Relaxed structures from a DFT study of a Si dangling bond (backed by two Ge and one O) near the interface of HfO2/SiO2 on Si0.75Ge0.25(001) strained to Si

They can include metastable forms and reference structures, such as a clean host or a free molecule. Learned potentials proposed many of the starting structures, and made any amorphous part.

A reaction's end (ClGe22H5Hf33O130Si100), relaxed in r2SCAN:
291
Lattice="10.8885 0 0 0 10.8885 0 1.0626 -0.3853 38.1647" pbc="T T T"
O 2.846 2.733 0.087
Si 4.039 3.841 0.235
O 8.426 8.004 0.165
Si 9.499 9.228 0.218
Si 1.572 1.749 0.327
Si 1.908 6.95 0.338
Si 3.905 9.374 0.277
Si 7.217 6.95 0.388
Si 7.503 1.815 0.5
Si 9.128 3.584 0.508
Ge 5.573 8.205 1.532
Si 8.498 0.026 1.615
Ge 2.752 0.051 1.585
Si 5.659 2.75 1.623
Si 0.214 8.095 1.555
Si 3.044 5.452 1.667
Ge 0.049 2.75 1.77
Ge 8.253 5.367 1.772
Si 4.264 1.356 2.948
Ge 6.984 9.604 2.945
Ge 1.532 4.181 3.031
Si 9.759 6.768 2.996
Si 1.483 9.491 3.01
Si 4.324 6.822 3.063
Si 9.743 1.273 3.164
Si 6.878 4.062 3.162
Si 5.588 0.022 4.373
Ge 2.907 2.71 4.38
Si 8.325 2.688 4.434
Si 2.904 8.181 4.374
Ge 8.352 8.151 4.354
Si 0.172 5.489 4.453
Si 5.614 5.479 4.502
Si 0.218 10.828 4.485
Si 1.558 1.345 5.818
Si 6.95 1.348 5.758
Si 4.229 4.104 5.784
Si 9.707 4.074 5.791
Si 1.547 6.838 5.759
Si 7.005 6.817 5.831
Si 4.266 9.532 5.777
Si 9.697 9.507 5.782
Ge 5.588 2.712 7.14
Si 2.942 0.024 7.174
Ge 8.324 -0.01 7.152
Si 11.072 2.715 7.172
Ge 2.877 5.468 7.172
Si 8.381 5.458 7.174
Ge 11.043 8.137 7.167
Si 5.63 8.181 7.179
Si 9.709 1.356 8.537
Ge 6.973 4.107 8.546
Ge 1.542 9.552 8.548
Si 4.27 1.363 8.586
Si 1.517 4.09 8.559
Si 4.288 6.806 8.555
Si 9.7 6.786 8.6
Si 6.981 9.521 8.575
Si 5.664 0.02 9.94
Si 11.013 -0.011 9.918
Si 2.926 2.78 9.908
Ge 8.333 2.689 9.957
Si 11.07 5.436 9.956
Si 5.608 5.456 9.951
Ge 2.935 8.162 9.963
Si 8.339 8.17 9.95
Si 1.53 1.383 11.14
Si 9.677 4.101 11.294
Si 1.537 6.793 11.335
Si 6.962 6.816 11.296
Si 4.347 9.552 11.294
Si 6.977 1.331 11.405
Si 4.286 4.101 11.365
Si 9.673 9.53 11.361
Ge 2.934 0.095 12.518
Ge 11.035 2.647 12.553
Si 2.954 5.521 12.711
Ge 8.31 5.462 12.704
Si 11.074 8.169 12.691
Si 8.315 -0.036 12.806
Si 5.639 2.72 12.771
Ge 5.659 8.18 12.754
Ge 1.542 4.059 13.894
Si 1.623 9.583 13.887
Si 4.265 1.317 14.085
Si 9.748 1.306 14.075
Si 9.722 6.836 14.086
Si 6.962 4.088 14.174
Si 4.215 6.899 14.193
Ge 7.013 9.511 14.358
Si 2.622 2.491 15.241
Si 10.899 5.2 15.241
Si 0.526 0.166 15.313
Si 8.692 2.955 15.332
Si 3.237 8.756 15.363
Si 5.033 10.405 15.41
Si 5.819 5.747 15.458
Si 8.235 7.821 15.635
O 1.549 1.366 15.754
O 9.797 4.09 15.809
O 7.044 6.738 15.896
H 0.781 5.811 16.344
O 3.058 3.294 16.583
O 8.162 2.179 16.671
O 11.169 10.236 16.72
H 5.271 -0.051 16.817
O 2.455 8.637 16.835
O 5.094 5.403 16.878
O 8.884 8.062 17.13
Si 1.258 9.352 17.692
O 6.469 3.551 18.049
Si 2.587 3.368 18.129
Si 7.85 2.71 18.169
O 1.061 3.962 18.236
O 10.021 5.896 18.165
Si 5.304 4.648 18.283
Si 9.773 7.485 18.369
O 11.205 8.237 18.39
O 2.68 1.888 18.747
O 9.221 3.454 18.66
O 3.82 4.207 18.802
Si 10.497 4.477 18.813
O 1.947 10.254 18.847
O 7.434 1.499 19.13
O 5.941 5.575 19.451
Si 2.06 0.747 19.69
O 8.992 7.728 19.798
O 0.561 1.274 20.055
O 6.662 10.067 20.146
Si 7.526 0.543 20.417
O 10.728 4.726 20.383
O 9.123 0.255 20.596
O 2.924 0.561 21.039
Si 6.389 5.188 20.963
Si 10.383 1.029 21.218
O 7.834 4.529 21.23
Si 9.197 7.987 21.39
Hf 6 8.796 21.478
O 5.289 4.153 21.594
O 6.389 6.659 21.668
O 10.372 8.948 21.738
O 7.075 1.208 21.81
O 3.254 5.752 21.82
Hf 9.716 4.459 21.991
O 4.147 8.226 22.033
O 10.027 2.413 22.062
O 9.325 6.577 22.243
O 7.861 8.57 22.221
O 2.858 3.135 22.324
Si 3.893 4.361 22.349
O 1.55 7.69 22.309
O 11.033 0.274 22.499
Si 3.015 7.18 22.526
O 5.39 10.276 22.739
Hf 3.153 1.027 22.948
O 11.294 4.809 23.302
Hf 0.694 9.229 23.282
O 2.584 9.949 23.449
Hf 7.585 6.635 23.495
Hf 6.582 0.844 23.7
O 4.907 1.955 23.745
O 1.592 1.806 23.887
O 3.843 4.597 24.006
O 6.473 5.005 23.975
Hf 10.436 1.533 24.121
O 8.862 4.86 24.11
O 8.411 1.977 24.167
O 3.349 7.205 24.201
O 5.881 7.614 24.194
Hf 1.849 3.822 24.327
Hf 4.438 9.191 24.288
O 11.464 7.825 24.817
Hf 10.433 6.028 24.89
O 8.734 7.45 24.946
O 10.64 10.595 24.895
Hf 5.043 5.92 25.139
O 6.223 10.142 25.055
O 3.72 0.331 25.215
Hf 7.504 3.602 25.169
O 11.005 3.069 25.415
O 1.385 5.476 25.619
O 6.585 1.667 25.707
Hf 4.547 2.194 25.88
O 2.721 3.005 26.052
O 5.59 4.008 26.088
Hf 2.158 7.314 26.164
O 3.719 8.767 26.188
O 6.705 6.268 26.477
O 3.763 6.023 26.66
O 8.605 9.767 26.681
O 9.797 5.993 26.765
Hf 6.819 -0.252 26.922
Hf 8.303 7.584 26.942
Hf 10.525 10.412 26.949
O 1.462 0.77 27.007
O 1.287 9.116 27.025
O 8.002 3.755 27.059
Hf 3.025 10.468 27.064
O 9.931 1.447 27.188
Hf 0.947 2.711 27.312
O 4.698 0.882 27.51
O 6.502 8.809 27.722
Hf 6.517 4.913 28.049
O 1.944 6.897 28.222
O 9.981 7.947 28.173
O 7.274 1.128 28.35
O 10.399 3.911 28.353
Hf 8.885 2.493 28.529
O 2.252 3.791 28.467
O 4.913 3.662 28.614
Hf 3.386 5.474 28.642
O 8.032 6.171 28.702
Hf 9.966 5.855 28.905
O 5.232 6.385 29.002
O 2.784 9.707 29.023
O 10.631 10.332 29.035
Hf 0.844 8.511 29.134
Hf 5.607 1.875 29.364
O 0.942 1.864 29.499
O 7.31 3.468 29.555
Hf 5.774 8.322 29.559
O 5.417 10.475 29.819
O 3.74 1.497 30.053
Hf 2.375 2.97 30.345
O 11.076 6.943 30.271
O 9.295 1.885 30.424
O 2.911 5.125 30.527
O 7.393 8.201 30.533
Hf 10.917 0.493 30.74
Hf 3.613 10.349 30.681
O 9.55 4.676 30.876
O 0.945 9.364 31.043
O 4.416 8.465 31.063
O 5.863 2.509 31.394
Hf 7.943 3.248 31.542
O 1.965 0.853 31.76
O 1.069 3.693 31.787
Si 10.593 4.511 32.089
Si 7.724 8.409 32.101
O 3.511 3.387 32.202
O 7.085 4.938 32.207
Hf 11.181 7.876 32.3
O 9.896 0.096 32.429
O 2.406 7.224 32.434
O 9.189 7.854 32.364
O 7.476 9.958 32.471
Hf 2.528 5.192 32.6
Si 4.839 2.617 32.665
O 7.821 1.713 32.776
O 11.251 5.817 32.764
O 6.518 7.595 32.922
O 3.236 9.844 32.871
Si 8.424 0.254 33.074
O 4.275 1.137 33.054
O 4.734 5.952 33.08
Si 2.768 0.483 33.15
O 9.775 3.591 33.186
Si 6.384 5.938 33.23
Hf 4.063 7.956 33.154
O 5.419 3.373 33.991
O 11.22 8.719 34.098
O 1.932 0.783 34.462
O 2.448 5.147 34.564
O 7.2 5.82 34.641
O 8.286 0.086 34.699
Si 10.011 3.446 34.846
O 3.42 7.545 34.996
O 11.529 2.898 35.198
O 8.82 2.528 35.387
O 9.675 4.925 35.385
O 9.271 7.46 35.378
O 3.496 2.543 35.486
Si 5.116 2.833 35.519
Si 10.778 8.113 35.518
O 6.232 1.641 35.607
Si 1.966 1.966 35.579
Si 8.508 6.045 35.589
Si 2.434 6.384 35.603
Si 7.825 1.279 35.687
O 11.818 6.929 35.862
Cl 5.352 9.852 36.604
H 8.09 8.923 36.662
O 5.427 3.799 36.801
O 10.84 9.162 36.789
O 1.842 1.275 37.041
O 2.795 5.786 37.08
O 7.898 5.951 37.092
O 8.123 0.848 37.202
H 7.922 9.431 37.17
H 10.672 3.643 37.35
O 3.907 7.828 38.072

A reaction's end (ClGe22H5Hf33O130Si100), relaxed in r2SCAN:
291
Lattice="10.8885 0 0 0 10.8885 0 1.0626 -0.3853 38.1647" pbc="T T T"
O 2.84 2.752 0.111
Si 4.049 3.851 0.209
O 8.277 8.126 0.174
Si 9.453 9.252 0.198
Si 1.537 1.808 0.292
Si 1.901 6.935 0.295
Si 7.206 6.937 0.378
Si 7.505 1.79 0.458
Si 9.133 3.57 0.476
Si 3.913 9.24 0.57
Ge 2.748 0.122 1.538
Si 0.204 8.099 1.496
Si 8.51 0.044 1.625
Si 5.678 2.758 1.587
Si 3.04 5.452 1.647
Ge 8.286 5.365 1.738
Ge 5.635 8.124 1.681
Ge 10.926 2.758 1.783
Si 4.303 1.365 2.932
Ge 1.542 4.179 3.027
Si 9.783 6.764 2.975
Si 1.498 9.461 2.965
Ge 7.027 9.625 2.986
Si 6.903 4.061 3.134
Si 4.285 6.758 3.125
Si 9.755 1.273 3.177
Si 5.599 0.026 4.383
Ge 2.923 2.704 4.367
Si 8.336 2.693 4.433
Si 0.184 5.487 4.448
Ge 8.389 8.14 4.359
Si 2.899 8.177 4.386
Si 5.643 5.444 4.516
Si 0.254 10.826 4.467
Si 1.582 1.341 5.813
Si 6.965 1.354 5.763
Si 4.245 4.083 5.792
Si 9.72 4.075 5.79
Si 1.547 6.832 5.771
Si 7.024 6.811 5.83
Si 4.275 9.532 5.778
Si 9.736 9.498 5.778
Ge 8.35 -0.013 7.141
Si 2.956 0.021 7.179
Si 0.199 2.712 7.165
Ge 5.603 2.704 7.157
Ge 2.895 5.461 7.17
Si 8.396 5.455 7.178
Ge 11.058 8.132 7.185
Si 5.645 8.175 7.174
Si 9.727 1.353 8.535
Si 4.282 1.355 8.596
Si 1.532 4.085 8.557
Ge 6.989 4.105 8.553
Si 4.305 6.801 8.555
Si 9.71 6.781 8.608
Ge 1.56 9.55 8.557
Si 7.001 9.517 8.567
Si 5.684 0.013 9.939
Si 11.027 -0.013 9.923
Si 2.938 2.777 9.912
Ge 8.35 2.684 9.959
Si 11.084 5.429 9.958
Si 5.622 5.454 9.957
Ge 2.953 8.157 9.967
Si 8.35 8.166 9.954
Si 1.543 1.381 11.145
Si 9.692 4.097 11.299
Si 1.551 6.788 11.336
Si 6.975 6.813 11.303
Si 4.365 9.546 11.297
Si 6.992 1.327 11.407
Si 4.3 4.098 11.37
Si 9.686 9.527 11.363
Ge 2.951 0.091 12.519
Ge 11.047 2.643 12.561
Si 2.967 5.519 12.715
Ge 8.323 5.457 12.71
Si 11.088 8.164 12.691
Si 8.327 -0.04 12.81
Si 5.653 2.716 12.775
Ge 5.673 8.176 12.762
Ge 1.554 4.057 13.898
Si 1.637 9.58 13.886
Si 4.278 1.316 14.089
Si 9.757 1.302 14.08
Si 9.736 6.833 14.09
Si 6.973 4.084 14.181
Si 4.226 6.897 14.2
Ge 7.027 9.507 14.364
Si 2.634 2.491 15.249
Si 10.912 5.198 15.248
Si 0.536 0.159 15.314
Si 8.701 2.948 15.342
Si 3.247 8.756 15.37
Si 5.046 10.403 15.415
Si 5.826 5.743 15.468
Si 8.25 7.817 15.643
O 1.56 1.36 15.742
O 9.808 4.085 15.799
O 7.058 6.734 15.884
H 0.797 5.809 16.348
O 3.059 3.296 16.586
O 8.174 2.171 16.675
O 11.179 10.227 16.713
H 5.287 -0.05 16.819
O 2.464 8.639 16.833
O 5.1 5.41 16.884
O 8.897 8.059 17.129
Si 1.267 9.352 17.701
O 6.48 3.556 18.022
Si 2.591 3.368 18.14
Si 7.855 2.71 18.177
O 1.067 3.966 18.237
O 10.03 5.894 18.158
Si 5.316 4.648 18.292
Si 9.782 7.48 18.38
O 11.215 8.232 18.384
O 2.682 1.884 18.742
O 9.229 3.455 18.651
O 3.83 4.205 18.8
Si 10.502 4.479 18.827
O 1.955 10.26 18.843
O 7.425 1.505 19.134
O 5.956 5.57 19.453
Si 2.066 0.75 19.703
O 8.998 7.729 19.797
O 0.566 1.275 20.056
O 6.666 10.07 20.147
Si 7.528 0.545 20.425
O 10.73 4.733 20.389
O 9.128 0.268 20.582
O 2.933 0.563 21.042
Si 6.401 5.193 20.974
Si 10.385 1.036 21.223
O 7.843 4.527 21.224
Si 9.203 7.994 21.394
Hf 6.003 8.806 21.495
O 5.295 4.162 21.597
O 6.405 6.668 21.666
O 10.386 8.953 21.72
O 7.082 1.21 21.816
O 3.258 5.754 21.819
Hf 9.721 4.465 22.01
O 4.149 8.227 22.002
O 10.031 2.422 22.059
O 9.327 6.584 22.242
O 7.873 8.584 22.225
O 2.868 3.136 22.324
O 1.555 7.694 22.304
Si 3.898 4.366 22.357
O 11.029 0.278 22.502
Si 3.022 7.187 22.52
O 5.388 10.287 22.745
Hf 3.161 1.032 22.961
O 11.301 4.814 23.305
Hf 0.697 9.231 23.281
O 2.586 9.95 23.445
Hf 7.594 6.652 23.508
Hf 6.587 0.852 23.713
O 4.914 1.965 23.746
O 1.595 1.811 23.887
O 3.847 4.606 24.01
O 6.481 5.02 23.977
Hf 10.44 1.54 24.134
O 8.868 4.866 24.108
O 8.415 1.986 24.167
O 3.36 7.217 24.193
O 5.887 7.63 24.187
Hf 1.852 3.829 24.338
Hf 4.439 9.204 24.299
O 11.465 7.827 24.813
Hf 10.435 6.031 24.907
O 10.64 10.597 24.892
O 8.737 7.454 24.962
Hf 5.05 5.93 25.145
O 6.227 10.151 25.06
O 3.724 0.336 25.205
Hf 7.502 3.611 25.177
O 11.011 3.078 25.419
O 1.393 5.483 25.62
O 6.588 1.679 25.707
Hf 4.55 2.204 25.884
O 2.725 3.012 26.057
O 5.587 4.016 26.086
Hf 2.164 7.321 26.164
O 3.723 8.776 26.187
O 6.704 6.276 26.488
O 3.771 6.034 26.661
O 8.604 9.765 26.692
O 9.804 5.996 26.777
Hf 6.817 -0.258 26.937
Hf 10.524 10.423 26.95
O 1.466 0.777 27.007
Hf 8.304 7.587 26.968
O 1.289 9.125 27.017
O 7.997 3.768 27.062
Hf 3.028 10.474 27.071
O 9.927 1.457 27.175
Hf 0.955 2.72 27.334
O 4.692 0.894 27.505
O 6.485 8.817 27.735
Hf 6.518 4.928 28.072
O 1.951 6.906 28.208
O 9.985 7.945 28.184
O 7.271 1.134 28.349
O 10.395 3.92 28.36
Hf 8.878 2.502 28.521
O 2.256 3.807 28.475
O 4.914 3.682 28.631
Hf 3.396 5.487 28.649
O 8.044 6.167 28.714
Hf 9.982 5.864 28.927
O 5.235 6.41 29.026
O 2.822 9.682 29.014
O 10.633 10.341 29.018
Hf 0.858 8.521 29.123
Hf 5.596 1.864 29.373
O 0.94 1.889 29.477
O 7.313 3.476 29.56
Hf 5.773 8.36 29.602
O 5.403 10.504 29.812
O 3.725 1.51 30.059
O 11.124 6.954 30.267
O 9.292 1.887 30.415
Hf 2.367 2.996 30.368
O 2.883 5.161 30.525
O 7.463 8.268 30.451
Hf 10.92 0.516 30.721
Hf 3.591 10.352 30.703
O 9.559 4.691 30.9
O 0.986 9.408 31.006
O 4.486 8.544 31.172
O 5.887 2.448 31.398
Hf 7.956 3.24 31.544
O 1.919 0.94 31.744
O 1.082 3.721 31.813
Si 7.812 8.412 32.029
Si 10.614 4.544 32.112
O 3.572 3.456 32.176
O 7.03 4.875 32.227
O 9.281 7.876 32.287
Hf 11.28 7.91 32.295
O 9.96 0.134 32.445
O 7.565 9.957 32.42
O 2.434 7.286 32.469
Si 4.839 2.6 32.644
Hf 2.589 5.293 32.601
O 7.863 1.717 32.798
O 11.266 5.858 32.769
O 6.641 7.538 32.797
O 3.066 9.861 32.832
O 4.213 1.14 33.02
Si 8.472 0.251 33.062
Si 2.698 0.51 33.13
O 9.769 3.631 33.211
O 4.734 6.038 33.157
Si 6.386 5.958 33.203
Hf 4.135 8.101 33.345
O 5.435 3.305 33.996
O 11.207 8.695 34.132
O 1.874 0.844 34.447
O 2.336 5.069 34.569
O 7.154 5.816 34.645
O 8.337 0.077 34.691
Si 9.963 3.466 34.86
O 3.225 7.487 35.026
Cl 5.43 9.435 34.967
O 11.482 2.935 35.238
O 8.793 2.526 35.436
O 9.605 4.931 35.431
O 9.183 7.489 35.406
O 3.49 2.536 35.514
Si 5.118 2.79 35.512
Si 10.708 8.092 35.519
Si 1.934 2.019 35.554
Si 8.441 6.063 35.587
Si 2.284 6.312 35.588
Si 7.826 1.236 35.681
O 6.224 1.596 35.689
O 11.678 6.861 35.939
H 2.953 9.496 36.336
H 2.376 9.88 36.605
O 5.424 3.789 36.787
O 10.778 9.171 36.783
O 1.791 1.347 37.039
O 2.726 5.752 37.08
O 7.83 5.963 37.107
O 8.14 0.744 37.195
H 10.729 3.648 37.349
O 4.001 7.79 38.058

A reaction's end (ClGe22H5Hf33O130Si100), relaxed in r2SCAN:
291
Lattice="10.8885 0 0 0 10.8885 0 1.0626 -0.3853 38.1647" pbc="T T T"
O 2.858 2.743 0.078
O 8.268 8.156 0.127
H 5.802 0.023 0.195
Si 4.045 3.861 0.228
Si 3.977 9.267 0.233
Si 9.455 9.269 0.209
Si 1.59 1.75 0.314
Si 1.878 6.947 0.33
Si 7.202 6.964 0.394
Si 7.561 1.866 0.491
Si 9.188 3.616 0.494
H 5.617 0.074 0.915
Ge 2.811 0.029 1.488
Si 0.183 8.104 1.528
Si 8.512 0.064 1.638
Si 5.693 2.792 1.606
Ge 5.554 8.132 1.606
Si 3.035 5.461 1.663
Ge 0.077 2.742 1.777
Ge 8.301 5.398 1.752
Si 4.283 1.365 2.907
Si 1.508 9.501 2.948
Ge 6.997 9.593 2.945
Ge 1.544 4.181 3.033
Si 9.775 6.784 3.005
Si 6.909 4.096 3.144
Si 4.306 6.784 3.109
Si 9.764 1.285 3.182
Si 5.597 0.029 4.353
Ge 2.927 2.705 4.364
Si 8.338 2.707 4.429
Si 2.895 8.19 4.365
Ge 8.368 8.159 4.364
Si 0.186 5.494 4.453
Si 5.634 5.467 4.519
Si 0.257 10.828 4.463
Si 6.961 1.354 5.743
Si 1.579 1.346 5.81
Si 4.249 4.088 5.786
Si 9.719 4.084 5.792
Si 1.555 6.845 5.76
Si 7.016 6.824 5.836
Si 4.272 9.541 5.761
Si 9.729 9.514 5.772
Ge 8.344 -0.002 7.135
Ge 5.604 2.703 7.145
Si 2.956 0.027 7.171
Si 0.199 2.719 7.163
Ge 2.896 5.469 7.161
Si 8.392 5.465 7.177
Ge 11.054 8.139 7.172
Si 5.637 8.191 7.171
Si 9.723 1.361 8.53
Ge 6.985 4.108 8.545
Si 4.301 6.81 8.549
Ge 1.556 9.556 8.546
Si 4.282 1.361 8.589
Si 1.532 4.095 8.551
Si 9.71 6.791 8.602
Si 6.997 9.529 8.562
Si 5.68 0.021 9.937
Si 11.024 -0.007 9.914
Si 2.937 2.784 9.904
Si 5.619 5.459 9.948
Si 8.347 8.176 9.946
Ge 8.347 2.692 9.954
Si 11.083 5.438 9.952
Ge 2.947 8.164 9.961
Si 1.54 1.388 11.137
Si 9.69 4.105 11.291
Si 1.548 6.796 11.333
Si 6.972 6.82 11.292
Si 4.36 9.553 11.291
Si 6.989 1.335 11.402
Si 4.297 4.105 11.362
Si 9.683 9.536 11.357
Ge 2.946 0.098 12.513
Ge 11.045 2.651 12.553
Si 2.964 5.524 12.71
Ge 8.321 5.466 12.7
Si 11.083 8.172 12.687
Si 8.324 -0.032 12.805
Si 5.649 2.723 12.768
Ge 5.669 8.182 12.754
Ge 1.551 4.063 13.894
Si 1.632 9.587 13.882
Si 4.274 1.322 14.083
Si 9.755 1.311 14.074
Si 9.731 6.84 14.085
Si 6.971 4.093 14.17
Si 4.224 6.902 14.192
Ge 7.022 9.514 14.356
Si 2.629 2.494 15.241
Si 10.906 5.204 15.241
Si 0.533 0.167 15.308
Si 8.698 2.96 15.332
Si 3.244 8.76 15.361
Si 5.041 10.408 15.407
Si 5.826 5.75 15.457
Si 8.242 7.825 15.634
O 1.557 1.366 15.751
O 9.804 4.094 15.808
O 7.052 6.741 15.894
H 0.787 5.815 16.345
O 3.059 3.295 16.586
O 8.163 2.186 16.67
O 11.174 10.236 16.714
H 5.28 -0.049 16.815
O 2.46 8.64 16.831
O 5.101 5.405 16.877
O 8.889 8.067 17.13
Si 1.263 9.355 17.688
Si 2.586 3.373 18.131
O 6.465 3.547 18.052
Si 7.849 2.712 18.169
O 1.06 3.966 18.237
O 10.024 5.901 18.166
Si 5.305 4.65 18.283
Si 9.776 7.49 18.37
O 11.208 8.243 18.39
O 9.218 3.461 18.659
O 2.678 1.896 18.756
O 3.817 4.217 18.801
Si 10.495 4.481 18.814
O 1.951 10.26 18.84
O 7.439 1.498 19.13
O 5.942 5.576 19.451
Si 2.057 0.749 19.692
O 8.994 7.733 19.798
O 11.444 1.27 20.054
O 6.657 10.07 20.148
Si 7.522 0.545 20.419
O 10.724 4.728 20.385
O 9.117 0.254 20.604
O 2.918 0.561 21.041
Si 6.384 5.188 20.965
Si 10.38 1.028 21.221
O 7.829 4.529 21.234
Si 9.193 7.988 21.392
Hf 5.994 8.797 21.48
O 5.282 4.155 21.594
O 6.382 6.659 21.67
O 10.366 8.949 21.745
O 7.066 1.211 21.811
O 3.247 5.752 21.823
Hf 9.712 4.459 21.993
O 4.142 8.226 22.038
O 10.024 2.413 22.064
O 9.32 6.577 22.244
O 7.855 8.57 22.221
O 2.852 3.134 22.326
O 1.544 7.69 22.313
Si 3.886 4.361 22.351
O 11.033 0.275 22.501
Si 3.009 7.18 22.53
O 5.385 10.275 22.742
Hf 3.147 1.027 22.95
O 11.289 4.808 23.305
Hf 0.689 9.229 23.287
Hf 7.579 6.634 23.496
O 2.58 9.949 23.453
Hf 6.576 0.844 23.701
O 4.9 1.953 23.748
O 1.587 1.806 23.892
O 3.837 4.597 24.008
O 6.467 5.004 23.977
Hf 10.431 1.533 24.123
O 8.857 4.859 24.111
O 8.405 1.976 24.168
O 3.343 7.203 24.205
O 5.876 7.613 24.198
Hf 1.843 3.822 24.332
Hf 4.433 9.19 24.291
O 11.458 7.824 24.822
Hf 10.427 6.027 24.893
O 8.727 7.449 24.948
O 10.634 10.595 24.897
Hf 5.037 5.918 25.142
O 6.217 10.141 25.057
O 3.715 0.329 25.22
Hf 7.499 3.601 25.171
O 10.999 3.067 25.418
O 1.378 5.475 25.624
O 6.579 1.666 25.709
Hf 4.541 2.191 25.884
O 2.715 3.004 26.057
O 5.584 4.006 26.089
Hf 2.153 7.311 26.168
O 3.715 8.764 26.192
O 6.697 6.266 26.48
O 3.757 6.018 26.665
O 8.599 9.764 26.683
O 9.788 5.99 26.766
Hf 6.813 -0.255 26.924
Hf 8.295 7.582 26.945
O 1.456 0.766 27.009
O 1.282 9.113 27.029
Hf 10.519 10.41 26.951
O 7.995 3.752 27.062
Hf 3.02 10.465 27.068
O 9.925 1.444 27.192
Hf 0.941 2.707 27.316
O 4.693 0.879 27.514
O 6.496 8.806 27.727
Hf 6.509 4.91 28.05
O 1.94 6.894 28.227
O 9.974 7.943 28.174
O 7.268 1.124 28.353
O 10.392 3.907 28.355
Hf 8.877 2.49 28.532
O 2.244 3.786 28.474
O 4.905 3.657 28.612
Hf 3.379 5.468 28.647
O 8.023 6.168 28.704
Hf 9.957 5.851 28.906
O 5.224 6.381 29.007
O 2.778 9.704 29.029
O 10.623 10.328 29.035
Hf 0.836 8.506 29.137
Hf 5.599 1.871 29.365
O 0.935 1.86 29.501
O 7.3 3.464 29.559
Hf 5.766 8.319 29.563
O 5.41 10.47 29.823
O 3.733 1.493 30.058
O 11.068 6.936 30.271
O 9.287 1.882 30.427
Hf 2.367 2.962 30.352
O 2.911 5.111 30.535
O 7.384 8.197 30.538
Hf 10.906 0.488 30.741
Hf 3.607 10.344 30.688
O 9.537 4.673 30.872
O 0.93 9.357 31.045
O 4.41 8.461 31.072
O 5.852 2.502 31.395
Hf 7.931 3.243 31.547
O 1.953 0.846 31.76
O 1.058 3.688 31.789
Si 10.581 4.508 32.085
Si 7.712 8.397 32.108
O 3.502 3.375 32.225
O 7.068 4.927 32.221
Hf 11.167 7.869 32.302
O 9.885 0.086 32.428
O 2.396 7.214 32.431
O 9.175 7.838 32.368
O 7.465 9.944 32.484
Hf 2.517 5.183 32.607
Si 4.833 2.597 32.67
O 7.808 1.701 32.772
O 11.238 5.813 32.761
O 6.501 7.583 32.923
O 3.211 9.83 32.879
O 4.266 1.113 33.044
Si 8.414 0.245 33.076
O 4.717 5.938 33.104
Si 2.752 0.472 33.151
O 9.758 3.59 33.181
Si 6.369 5.93 33.243
Hf 4.045 7.947 33.165
O 5.439 3.322 34.002
O 11.198 8.711 34.099
O 1.921 0.786 34.462
O 2.402 5.146 34.569
O 8.284 0.086 34.702
O 7.18 5.818 34.655
Si 9.988 3.454 34.842
O 3.376 7.541 34.999
O 11.506 2.894 35.193
O 8.781 2.549 35.373
O 9.66 4.937 35.378
O 9.234 7.478 35.397
O 3.491 2.539 35.482
Si 5.117 2.808 35.533
Si 10.743 8.125 35.524
Si 1.952 1.974 35.574
Si 8.488 6.054 35.6
Si 2.39 6.381 35.609
Si 7.829 1.272 35.699
O 6.219 1.6 35.682
O 11.781 6.94 35.887
Cl 5.803 9.338 36.506
O 5.425 3.807 36.79
O 10.815 9.192 36.781
O 1.837 1.292 37.039
O 2.759 5.769 37.08
O 7.893 5.934 37.108
O 8.222 0.843 37.196
H 10.749 3.681 37.346
O 3.869 7.827 38.046
